Relaxed structures from a DFT study of H on O's site in a stack of orthorhombic Hf0.5Zr0.5O2 between TiN(111) electrodes with 5.6 more O per nm²

They can include metastable forms and reference structures, such as a clean host or a free molecule. Learned potentials proposed many of the starting structures, and made any amorphous part.

A periodic cell (HHf36N60O161Ti80Zr36), relaxed in r2SCAN:
374
Lattice="15.1531 0 0 0 10.5307 0 -0.4786 1.3889 25.1728" pbc="T T T"
Ti 1.752 2.473 0.047
Ti 10.696 2.471 0.007
Ti 9.193 5.056 0.009
Ti 12.306 5.206 0.038
Ti 1.715 7.761 0.041
Ti 7.736 7.783 0.003
Ti 10.78 7.769 0.03
Ti 4.673 7.852 0.011
Ti 3.187 10.344 0.008
Ti 9.214 10.284 0.04
Ti 3.235 5.078 0.07
N 12.276 3.429 1.026
N 1.699 0.748 1.142
N 7.716 0.735 1.127
N 10.746 0.729 1.123
N 13.8 0.813 1.069
N 9.202 3.335 1.138
N 0.208 3.414 1.084
N 6.224 3.402 1.09
N 1.674 6.008 1.12
N 4.709 6.048 1.135
N 7.723 6.015 1.119
N 10.759 5.975 1.081
N 13.8 6.059 1.12
N 0.159 8.681 1.082
N 6.216 8.671 1.111
N 12.301 8.69 1.097
N 3.221 3.357 1.165
N 3.193 8.648 1.171
N 9.243 8.598 1.166
Ti 0.146 1.634 2.283
Ti 9.246 1.618 2.296
Ti 12.303 1.667 2.274
Ti 4.714 4.235 2.322
Ti 1.687 4.278 2.304
Ti 7.712 4.252 2.304
Ti 10.759 4.254 2.286
Ti 13.812 4.285 2.254
Ti 0.135 6.92 2.295
Ti 3.208 6.918 2.319
Ti 6.223 6.884 2.317
Ti 9.243 6.891 2.298
Ti 12.295 6.92 2.304
Ti 1.707 9.547 2.304
Ti 7.705 9.528 2.322
Ti 10.757 9.522 2.301
Ti 13.798 9.569 2.274
Ti 3.129 1.673 2.377
Ti 6.271 1.667 2.371
Ti 4.706 9.464 2.373
N 1.663 2.527 3.54
N 10.766 2.513 3.533
N 13.796 2.535 3.517
N 9.237 5.124 3.549
N 0.153 5.165 3.531
N 12.283 5.16 3.524
N 1.662 7.789 3.54
N 10.77 7.773 3.546
N 13.796 7.8 3.529
N 0.155 10.428 3.532
N 12.285 10.434 3.52
N 4.709 2.488 3.558
N 7.735 2.496 3.56
N 3.194 5.149 3.556
N 6.215 5.125 3.565
N 4.711 7.771 3.566
N 7.731 7.759 3.57
N 3.201 10.422 3.558
N 6.204 10.4 3.558
N 9.233 10.392 3.559
Ti 4.713 0.747 4.79
Ti 7.709 0.717 4.819
Ti 1.659 0.772 4.788
Ti 10.757 0.761 4.782
Ti 13.797 0.771 4.782
Ti 0.141 3.411 4.776
Ti 3.197 3.395 4.806
Ti 6.216 3.362 4.816
Ti 9.25 3.39 4.795
Ti 12.287 3.417 4.76
Ti 1.655 6.042 4.788
Ti 4.707 6.015 4.805
Ti 7.718 5.992 4.822
Ti 10.752 6.02 4.787
Ti 13.8 6.03 4.791
Ti 6.229 8.635 4.819
Ti 9.252 8.649 4.798
Ti 0.143 8.675 4.78
Ti 3.177 8.67 4.807
Ti 12.294 8.678 4.771
N 10.757 4.297 5.933
N 10.761 9.566 5.932
N 6.204 1.59 6.033
N 9.258 1.618 5.975
N 0.155 1.651 5.976
N 3.181 1.668 5.963
N 12.282 1.673 5.952
N 7.737 4.216 6.032
N 1.666 4.297 5.95
N 4.686 4.261 5.995
N 13.784 4.291 5.97
N 0.158 6.918 5.98
N 3.186 6.934 5.956
N 6.209 6.852 6.027
N 9.262 6.885 5.979
N 12.282 6.934 5.957
N 4.685 9.52 5.989
N 7.744 9.476 6.047
N 1.656 9.557 5.97
N 13.785 9.563 5.971
Ti 10.784 2.581 7.038
Ti 3.151 5.203 7.05
Ti 12.222 5.175 7.036
Ti 10.787 7.846 7.038
Ti 12.223 10.441 7.03
Ti 7.741 2.421 7.104
Ti 4.676 2.519 7.096
Ti 1.687 2.56 7.057
Ti 13.793 2.558 7.058
Ti 6.205 5.056 7.104
Ti 0.164 5.157 7.074
Ti 9.273 5.153 7.091
Ti 7.738 7.672 7.106
Ti 1.71 7.804 7.051
Ti 4.684 7.786 7.099
Ti 13.795 7.819 7.061
Ti 6.194 10.333 7.109
Ti 0.16 10.434 7.064
Ti 9.277 10.424 7.085
Ti 3.165 10.467 7.051
O 1.641 0.826 8.344
O 10.76 0.841 8.271
O 3.177 3.472 8.286
O 12.302 3.462 8.337
O 1.642 6.094 8.349
O 10.754 6.125 8.284
O 3.181 8.737 8.288
O 12.311 8.744 8.312
O 4.572 0.615 8.523
O 7.576 0.606 8.501
O 13.979 0.791 8.522
O 6.341 3.223 8.497
O 9.364 3.25 8.514
O -0.017 3.42 8.519
O 4.57 5.888 8.512
O 7.569 5.868 8.489
O 13.986 6.058 8.534
O 6.361 8.501 8.518
O 9.365 8.504 8.512
O -0.036 8.691 8.539
Hf 0.467 1.767 9.788
Hf 13.457 4.411 9.786
Hf 0.457 7.03 9.798
Hf 8.024 9.454 9.85
Hf 13.46 9.668 9.78
Hf 5.855 1.559 9.887
Hf 8.049 4.191 9.866
Hf 5.843 6.819 9.889
Hf 10.621 1.945 10
Hf 3.284 4.579 10.017
Hf 10.586 7.195 10.024
Hf 3.292 9.844 10.019
O 1.833 3.178 10.646
O 12.08 5.785 10.61
O 1.83 8.444 10.649
O 12.091 11.08 10.627
O 9.243 5.748 10.721
O 9.305 11.063 10.744
O 4.599 3.133 10.775
O 4.606 8.409 10.78
O 12.013 8.532 10.825
O 1.901 0.634 10.878
O 7.248 2.562 10.886
O 12.02 3.258 10.865
O 6.622 5.164 10.855
O 1.889 5.894 10.879
O 7.229 7.812 10.917
O 6.678 10.467 10.91
O 14.51 3.178 11.13
O 14.5 8.435 11.145
O 14.565 11.069 11.136
O 9.49 3.306 11.249
O 14.553 5.816 11.164
O 4.413 5.947 11.248
O 9.435 8.639 11.192
O 4.43 0.673 11.252
Zr 3.06 2.121 12.091
Zr 10.86 4.702 12.093
Zr 3.06 7.389 12.096
Zr 10.852 10.02 12.061
Zr 13.04 1.917 12.158
Zr 0.883 4.558 12.188
Zr 13.03 7.21 12.175
Zr 0.89 9.826 12.181
O 10.678 6.823 12.251
Zr 8.445 1.698 12.401
Zr 5.444 4.35 12.413
Zr 8.47 7.027 12.418
Zr 5.442 9.623 12.434
O 1.643 3.071 13.445
O 6.874 3.13 13.391
O 11.816 3.211 13.414
O 12.389 5.649 13.393
O 7.053 5.781 13.37
O 2.109 5.863 13.442
O 6.897 8.407 13.416
O 11.895 8.553 13.425
O 7.01 11.031 13.42
O 12.278 10.998 13.436
O 1.64 8.346 13.454
O 2.093 11.119 13.452
O 4.309 2.689 13.678
O 9.633 5.239 13.737
O 4.326 7.957 13.675
O 9.592 10.561 13.651
O 14.188 2.456 13.884
O -0.204 5.07 13.941
O 14.191 7.713 13.884
O -0.256 10.366 13.887
O 9.212 2.591 14.064
O 4.692 5.258 14.083
O 9.21 7.889 14.119
O 4.662 10.525 14.092
Hf 10.9 1.617 14.634
Hf 10.932 6.885 14.587
Hf 0.699 1.574 14.72
Hf 5.806 1.646 14.703
Hf 13.244 4.194 14.69
Hf 3.004 4.257 14.667
Hf 8.081 4.265 14.682
Hf 0.707 6.841 14.719
Hf 5.839 6.911 14.699
Hf 2.994 9.515 14.684
Hf 13.233 9.506 14.708
Hf 8.091 9.553 14.715
O 6.763 3.033 15.927
O 11.846 2.965 15.921
O 12.172 5.607 15.868
O 7.124 5.66 15.922
O 11.842 8.239 15.91
O 7.114 10.932 15.948
O 1.73 2.961 15.966
O 2.075 5.596 15.98
O 1.742 8.221 15.979
O 6.786 8.294 15.969
O 2.058 10.859 15.991
O 12.172 10.868 15.953
O 9.82 6.383 16.334
O 9.796 1.089 16.358
O 4.097 3.723 16.383
O 9.129 3.771 16.429
O 4.107 8.991 16.394
O 14.242 8.968 16.441
O 14.823 1.054 16.455
O 4.765 1.15 16.482
O 14.215 3.7 16.469
O -0.31 6.325 16.456
O 4.766 6.426 16.454
O 9.127 9.063 16.485
Zr 8.16 1.989 17.194
Zr 5.728 4.626 17.214
Zr 10.805 4.617 17.179
Zr 8.214 7.243 17.239
Zr 13.196 7.237 17.208
Zr 5.743 9.866 17.233
Zr 13.174 1.947 17.259
Zr 3.099 1.974 17.285
Zr 0.708 4.587 17.281
Zr 3.116 7.238 17.288
Zr 0.697 9.863 17.317
Zr 10.787 9.893 17.262
O 12.168 5.899 18.434
O 6.788 3.284 18.456
O 11.815 3.277 18.484
O 7.104 5.92 18.47
O 11.842 8.532 18.477
O 7.132 11.168 18.492
O 1.748 3.301 18.588
O 2.056 5.929 18.571
O 1.763 8.57 18.595
O 6.775 8.555 18.561
O 2.043 11.205 18.59
O 12.134 11.19 18.572
O 9.177 2.584 18.901
O 14.25 2.576 18.948
O 4.693 5.239 18.94
O 9.748 5.257 18.865
O 14.242 7.885 18.938
O 4.687 10.486 18.934
O 4.13 2.619 18.992
O -0.336 5.236 18.984
O 4.14 7.873 19.016
O 9.19 7.872 18.962
O -0.345 10.495 19.029
O 9.77 10.492 19.011
Hf 5.791 1.671 19.708
Hf 8.144 4.328 19.714
Hf 13.149 4.303 19.716
Hf 10.865 6.948 19.734
Hf 0.697 1.71 19.842
Hf 10.752 1.73 19.843
Hf 3.1 4.334 19.846
Hf 5.808 6.94 19.771
Hf 0.683 6.966 19.785
Hf 8.12 9.593 19.805
Hf 13.134 9.574 19.786
Hf 3.123 9.587 19.853
O 6.705 3.041 20.967
O 12.18 5.65 20.952
O 7.159 5.658 21.005
O 11.791 8.297 21.032
O 11.853 3.021 21.061
O 7.088 10.93 21.071
O 1.695 3.012 21.189
O 2.072 5.657 21.18
O 1.687 8.277 21.187
O 6.771 8.285 21.175
O 2.11 10.909 21.181
O 12.171 10.966 21.17
O 9.259 3.645 21.312
O 9.739 6.313 21.341
O 14.215 3.646 21.358
O 4.755 6.283 21.399
O -0.352 6.363 21.426
O 14.15 8.978 21.431
O 4.726 11.544 21.361
O 4.123 3.66 21.504
O 4.131 8.895 21.545
O 9.174 8.94 21.467
O -0.321 11.555 21.528
O 9.684 11.619 21.49
Zr 8.183 7.155 22.249
Zr 10.764 9.873 22.237
Zr 3.201 1.987 22.256
Zr 8.061 2.142 22.274
Zr 10.821 4.693 22.274
Zr 3.193 7.129 22.289
Zr 0.6 9.808 22.258
Zr 13.266 2.07 22.353
Zr 5.81 4.592 22.412
Zr 0.465 4.714 22.359
Zr 5.693 9.964 22.396
Zr 13.223 7.255 22.498
H 7.551 3.978 22.827
O 11.685 6.26 23.337
O 14.036 5.469 23.622
O 7.023 6.006 23.734
O 11.868 8.789 23.695
O -0.284 3.003 23.848
O 11.86 3.165 23.754
O 9.566 5.228 23.81
O -0.257 8.372 23.822
O 4.217 10.919 23.841
O 7.196 10.941 23.805
N 5.668 3.034 23.886
O 4.208 5.731 23.878
O 5.709 8.482 23.927
O 1.211 10.866 23.949
O 13.334 11.149 23.904
O 2.709 2.956 23.996
O 1.422 5.647 23.956
O 2.728 8.237 23.987
O 8.754 8.175 23.988
O 10.265 10.848 24.022
O 8.828 2.742 24.062
Ti 7.192 3.793 25.133
Ti 4.239 3.933 25.104
Ti 13.391 3.963 25.092
Ti -0.336 6.589 25.104
Ti 13.313 9.181 25.098
Ti 5.728 11.878 25.074
Ti 5.7 6.582 25.151
Ti 11.792 11.841 25.167
Ti -0.273 11.855 25.152

A periodic cell (HHf36N60O161Ti80Zr36), relaxed in r2SCAN:
374
Lattice="15.1531 0 0 0 10.5307 0 -0.4786 1.3889 25.1728" pbc="T T T"
Ti 1.717 2.478 0.029
Ti 4.738 2.491 0.012
Ti 10.645 2.465 0.011
Ti 9.18 5.039 0.026
Ti 6.183 5.192 0.001
Ti 12.302 5.205 0.03
Ti 1.708 7.763 0.044
Ti 4.691 7.824 0.025
Ti 7.754 7.815 0.009
Ti 10.752 7.793 0.023
Ti 3.216 10.344 0.05
Ti 9.208 10.308 0.011
Ti 6.245 10.448 0.006
Ti 3.221 5.106 0.07
N 12.257 3.427 1.006
N 1.691 0.748 1.126
N 10.725 0.74 1.12
N 4.71 0.76 1.14
N 13.791 0.814 1.056
N 0.202 3.425 1.077
N 3.214 3.37 1.148
N 6.217 3.401 1.109
N 1.668 6.01 1.115
N 4.706 6.047 1.143
N 7.717 6.02 1.124
N 10.755 5.984 1.069
N 13.796 6.061 1.127
N 0.145 8.686 1.068
N 6.224 8.661 1.135
N 12.284 8.698 1.086
N 9.203 3.328 1.168
N 3.203 8.644 1.174
N 9.245 8.615 1.168
Ti 12.291 1.661 2.25
Ti 13.814 4.287 2.246
Ti 0.144 1.641 2.285
Ti 3.179 1.638 2.304
Ti 7.705 4.217 2.318
Ti 1.666 4.283 2.297
Ti 4.725 4.267 2.317
Ti 10.738 4.26 2.288
Ti 0.141 6.912 2.297
Ti 3.209 6.919 2.32
Ti 6.208 6.897 2.318
Ti 9.249 6.889 2.297
Ti 12.291 6.935 2.295
Ti 1.681 9.548 2.293
Ti 4.722 9.539 2.332
Ti 10.732 9.54 2.293
Ti 13.794 9.575 2.263
Ti 6.167 1.668 2.374
Ti 9.303 1.652 2.381
Ti 7.731 9.456 2.394
N 1.662 2.528 3.535
N 10.77 2.524 3.533
N 13.796 2.539 3.508
N 0.15 5.168 3.531
N 12.277 5.164 3.515
N 1.659 7.792 3.535
N 10.769 7.783 3.545
N 13.795 7.806 3.521
N 0.149 10.436 3.528
N 12.279 10.437 3.513
N 4.7 2.51 3.56
N 7.728 2.484 3.566
N 6.215 5.128 3.573
N 9.235 5.128 3.553
N 3.189 5.153 3.554
N 4.708 7.779 3.581
N 7.732 7.752 3.572
N 3.191 10.42 3.56
N 6.222 10.399 3.571
N 9.228 10.402 3.561
Ti 4.717 0.748 4.814
Ti 7.712 0.737 4.792
Ti 1.661 0.784 4.788
Ti 10.753 0.762 4.785
Ti 13.789 0.779 4.774
Ti 0.145 3.419 4.763
Ti 3.174 3.4 4.798
Ti 6.232 3.362 4.834
Ti 9.233 3.394 4.802
Ti 12.297 3.417 4.76
Ti 1.663 6.048 4.791
Ti 4.706 6.02 4.816
Ti 7.717 6.003 4.814
Ti 10.755 6.029 4.79
Ti 13.789 6.036 4.786
Ti 6.222 8.631 4.842
Ti 0.143 8.682 4.774
Ti 3.17 8.665 4.797
Ti 9.25 8.659 4.806
Ti 12.302 8.681 4.761
N 3.18 1.668 5.948
N 12.284 1.673 5.936
N 1.661 4.299 5.945
N 10.754 4.305 5.945
N 12.287 6.94 5.949
N 6.203 1.597 6.037
N 9.261 1.633 5.983
N 0.155 1.659 5.982
N 4.686 4.255 5.996
N 13.78 4.293 5.964
N 0.156 6.922 5.979
N 3.178 6.94 5.959
N 6.202 6.861 6.026
N 9.264 6.896 5.975
N 4.678 9.518 6.005
N 1.662 9.568 5.95
N 10.767 9.569 5.955
N 13.782 9.568 5.961
N 7.735 4.221 6.055
N 7.74 9.482 6.053
Ti 10.809 2.576 7.037
Ti 3.15 5.203 7.049
Ti 12.228 5.186 7.035
Ti 10.793 7.831 7.033
Ti 12.237 10.465 7.026
Ti 7.736 2.392 7.115
Ti 4.652 2.522 7.094
Ti 1.701 2.564 7.054
Ti 13.784 2.558 7.058
Ti 6.204 5.091 7.102
Ti 0.159 5.155 7.066
Ti 9.259 5.175 7.09
Ti 7.742 7.654 7.122
Ti 1.696 7.827 7.055
Ti 4.67 7.781 7.095
Ti 13.794 7.827 7.057
Ti 0.159 10.415 7.064
Ti 6.212 10.354 7.107
Ti 9.257 10.441 7.09
Ti 3.151 10.477 7.05
O 1.642 0.827 8.341
O 10.764 0.846 8.272
O 3.172 3.476 8.293
O 12.304 3.468 8.336
O 1.642 6.093 8.347
O 10.757 6.129 8.286
O 3.174 8.743 8.29
O 12.321 8.755 8.305
O 4.567 0.62 8.534
O 7.569 0.616 8.529
O 13.971 0.796 8.519
O 6.364 3.224 8.52
O 9.366 3.246 8.527
O -0.015 3.426 8.519
O 4.563 5.887 8.526
O 7.564 5.872 8.51
O 13.985 6.067 8.536
O 6.369 8.506 8.534
O 9.37 8.498 8.528
O -0.022 8.698 8.536
Hf 0.47 1.773 9.776
Hf 13.458 4.417 9.778
Hf 0.464 7.032 9.787
Hf 13.459 9.673 9.775
Hf 5.867 1.558 9.89
Hf 8.039 4.183 9.869
Hf 5.849 6.819 9.892
Hf 8.018 9.451 9.852
Hf 10.612 1.95 9.992
Hf 3.29 4.587 10.015
Hf 10.575 7.197 10.022
Hf 3.302 9.85 10.013
O 12.079 5.791 10.614
O 12.089 11.082 10.627
O 1.835 3.183 10.65
O 9.244 5.742 10.722
O 1.836 8.449 10.652
O 4.597 3.136 10.777
O 4.608 8.414 10.787
O 12.008 8.529 10.819
O 9.307 11.066 10.75
O 1.909 0.639 10.873
O 7.22 2.583 10.935
O 12.014 3.259 10.858
O 6.636 5.179 10.88
O 1.896 5.9 10.879
O 7.221 7.819 10.933
O 6.697 10.479 10.941
O 14.509 3.185 11.13
O 14.499 8.442 11.144
O 14.571 11.075 11.133
O 14.559 5.822 11.162
O 9.429 8.638 11.2
O 4.44 0.673 11.259
O 9.48 3.298 11.256
O 4.421 5.946 11.258
Zr 13.042 1.916 12.142
Zr 3.068 2.121 12.089
Zr 10.854 4.697 12.087
Zr 3.069 7.39 12.095
Zr 10.85 10.018 12.057
Zr 0.888 4.557 12.176
Zr 13.033 7.205 12.156
Zr 0.896 9.826 12.167
O 10.661 6.815 12.265
Zr 8.442 1.689 12.409
Zr 5.458 4.339 12.416
Zr 8.459 7.021 12.417
Zr 5.445 9.627 12.444
O 1.645 3.069 13.44
O 6.864 3.127 13.447
O 11.819 3.203 13.403
O 12.395 5.643 13.377
O 7.07 5.771 13.399
O 2.116 5.857 13.438
O 1.639 8.342 13.446
O 6.89 8.401 13.429
O 11.896 8.543 13.415
O 12.289 10.988 13.417
O 2.1 11.116 13.445
O 7.017 11.03 13.454
O 4.307 2.674 13.696
O 4.323 7.948 13.696
O 9.599 10.544 13.666
O 9.653 5.214 13.766
O 14.189 2.449 13.882
O -0.199 5.067 13.937
O 14.192 7.706 13.881
O -0.246 10.362 13.886
O 9.208 2.581 14.076
O 4.703 5.251 14.088
O 9.199 7.875 14.129
O 4.673 10.525 14.114
Hf 10.901 1.608 14.612
Hf 10.928 6.878 14.566
Hf 0.709 1.573 14.706
Hf 5.813 1.646 14.735
Hf 13.245 4.191 14.668
Hf 3.016 4.252 14.655
Hf 8.09 4.254 14.711
Hf 0.712 6.837 14.703
Hf 5.843 6.902 14.71
Hf 3.001 9.514 14.671
Hf 8.084 9.545 14.726
Hf 13.24 9.498 14.685
O 11.844 2.971 15.902
O 12.182 5.613 15.852
O 11.836 8.241 15.896
O 12.18 10.871 15.922
O 1.736 2.965 15.958
O 6.774 3.017 15.993
O 2.087 5.6 15.97
O 7.129 5.649 15.952
O 1.741 8.226 15.967
O 6.78 8.288 15.985
O 2.07 10.864 15.981
O 7.117 10.919 15.985
O 9.826 6.37 16.343
O 9.806 1.087 16.37
O 4.107 3.723 16.401
O 4.101 8.998 16.413
O 14.235 8.967 16.438
O -0.313 1.049 16.451
O 4.769 1.144 16.518
O 14.215 3.696 16.456
O 9.132 3.753 16.464
O -0.298 6.324 16.452
O 4.778 6.416 16.475
O 9.127 9.047 16.486
Zr 13.183 1.943 17.215
Zr 8.181 1.971 17.244
Zr 10.814 4.612 17.162
Zr 8.213 7.232 17.238
Zr 13.191 7.226 17.183
Zr 10.804 9.868 17.222
Zr 3.1 1.98 17.286
Zr 0.714 4.585 17.258
Zr 5.74 4.616 17.252
Zr 3.115 7.235 17.27
Zr 0.709 9.852 17.291
Zr 5.733 9.876 17.266
O 12.176 5.874 18.415
O 11.811 3.238 18.461
O 7.122 5.923 18.507
O 11.832 8.501 18.461
O 12.17 11.145 18.522
O 7.128 11.18 18.534
O 1.743 3.285 18.57
O 6.79 3.295 18.558
O 2.065 5.911 18.557
O 1.754 8.545 18.579
O 6.78 8.558 18.572
O 2.056 11.184 18.575
O 14.235 2.553 18.933
O 9.764 5.218 18.876
O 14.233 7.861 18.926
O 4.128 2.613 19.029
O 9.178 2.57 18.98
O -0.332 5.214 18.973
O 4.698 5.239 18.968
O 4.147 7.886 18.998
O 9.187 7.851 18.968
O -0.324 10.47 19.024
O 4.709 10.503 19.015
O 9.78 10.473 18.967
Hf 13.14 4.29 19.7
Hf 10.87 6.918 19.723
Hf 0.681 1.691 19.81
Hf 5.804 1.701 19.777
Hf 10.831 1.684 19.767
Hf 3.079 4.336 19.83
Hf 8.174 4.325 19.79
Hf 0.676 6.944 19.767
Hf 5.811 6.965 19.757
Hf 13.148 9.539 19.757
Hf 3.109 9.574 19.834
Hf 8.145 9.576 19.801
O 12.149 5.618 20.927
O 11.825 2.995 21.037
O 11.797 8.272 21.016
O 6.773 3.016 21.135
O 7.081 5.627 21.056
O 7.092 10.888 21.083
O 12.189 10.949 21.125
O 1.67 3.02 21.157
O 2.043 5.661 21.153
O 1.663 8.285 21.175
O 6.782 8.252 21.181
O 2.109 10.91 21.161
O 14.188 3.654 21.345
O 9.692 6.277 21.305
O 9.211 3.654 21.44
O 4.69 6.35 21.377
O -0.372 6.367 21.405
O 14.141 8.988 21.424
O 9.727 11.554 21.408
O 4.095 3.701 21.529
O 4.108 8.93 21.549
O 9.189 8.919 21.475
O -0.316 11.569 21.515
O 4.764 11.643 21.484
Zr 3.104 1.982 22.241
Zr 8.193 1.968 22.233
Zr 10.814 9.83 22.218
Zr 13.258 2.071 22.346
Zr 10.839 4.685 22.298
Zr 8.201 7.148 22.268
Zr 3.108 7.159 22.292
Zr 0.582 9.826 22.262
Zr 0.439 4.723 22.355
Zr 5.66 4.783 22.403
Zr 5.678 9.947 22.43
Zr 13.245 7.274 22.524
H 5.617 2.397 23.088
O 11.682 6.283 23.315
O 14.038 5.477 23.613
O 11.837 3.174 23.734
O 7.04 5.827 23.75
O 11.873 8.803 23.685
O -0.291 3.008 23.811
N 5.729 3.091 23.83
O 9.579 5.259 23.815
O 4.235 5.713 23.846
O -0.251 8.384 23.801
O 7.202 10.969 23.784
O 1.442 5.676 23.914
O 5.731 8.449 23.922
O 1.228 10.889 23.932
O 4.251 10.907 23.894
O 13.329 11.158 23.88
O 8.697 2.817 24.01
O 2.719 2.941 23.985
O 8.735 8.164 23.988
O 2.728 8.254 23.981
O 10.229 10.864 23.965
Ti 7.23 3.909 25.106
Ti 13.403 3.966 25.09
Ti -0.346 6.609 25.102
Ti 13.312 9.171 25.101
Ti -0.29 11.875 25.143
Ti 11.762 11.84 25.157
